Relaxed surfaces of NaNb2O5 (C2/m)

Miller indices refer to the conventional cell with roughly a = 26.1 Å, b = 3.9 Å, c = 4.0 Å, beta = 91.2°. A slab's termination, or an adsorbate's site, needn't be the most stable one. Unless it was free, the lattice is the bulk crystal's, which may come from another functional.

A (100) slab (2 Na, 4 Nb and 10 O atoms), relaxed in r2SCAN:
16
Lattice="3.8575 0 0 0 4.0971 0 0 0 25.779" pbc="T T F"
O 0 2.573 7.416
Na 1.929 0.972 7.562
O 0 0.58 9.202
Nb 0 2.852 9.199
O 1.929 2.572 9.644
O 0 2.516 11.459
O 1.929 0.403 11.881
Nb 1.929 2.43 11.896
Nb 1.929 0.169 13.883
O 1.929 2.196 13.898
O 0 0.083 14.32
O 1.929 0.027 16.135
O 0 2.02 16.577
Nb 0 3.844 16.581
Na 1.929 1.627 18.217
O 0 0.026 18.363

A (201) slab (6 Na, 12 Nb and 30 O atoms), relaxed in r2SCAN:
48
Lattice="3.8575 0 0 1.9287 14.0038 0 0 0 26.2315" pbc="T T F"
Na 1.929 10.864 7.529
O 3.857 12.248 7.528
O 3.857 3.764 8.059
O 1.929 8.75 8.403
O 1.929 1.52 8.464
Nb 3.857 2.061 8.741
O 1.929 13.857 8.947
Nb 3.857 13.257 9.011
O 3.857 6.833 9.395
Nb 1.929 7.426 9.577
O 1.929 5.163 9.877
Nb 3.857 4.705 9.977
O 3.857 11.922 10.226
O 3.857 2.666 10.494
O 1.929 0.418 11.068
Na 3.857 9.858 11.089
O 1.929 8.3 11.15
Na 1.929 12.596 11.642
O 3.857 5.536 11.962
Nb 3.857 3.598 12.37
O 1.929 3.127 12.451
O 1.929 10.603 12.638
Nb 1.929 0.946 12.789
O 3.857 1.412 13.024
O 3.857 8.512 13.207
Nb 1.929 8.979 13.442
O 3.857 13.326 13.593
O 1.929 6.797 13.781
Nb 3.857 6.327 13.861
O 3.857 4.389 14.27
Na 3.857 11.333 14.59
Na 3.857 0.066 15.143
O 1.929 1.624 15.081
O 1.929 9.506 15.164
O 3.857 7.258 15.737
O 1.929 12.006 16.005
Nb 3.857 5.22 16.255
O 1.929 4.761 16.355
Nb 1.929 2.499 16.655
O 3.857 3.092 16.837
Nb 1.929 10.672 17.22
O 3.857 10.071 17.284
Nb 3.857 7.864 17.491
O 1.929 1.175 17.828
O 1.929 8.405 17.767
O 3.857 6.161 18.172
O 1.929 11.681 18.704
Na 3.857 13.065 18.702
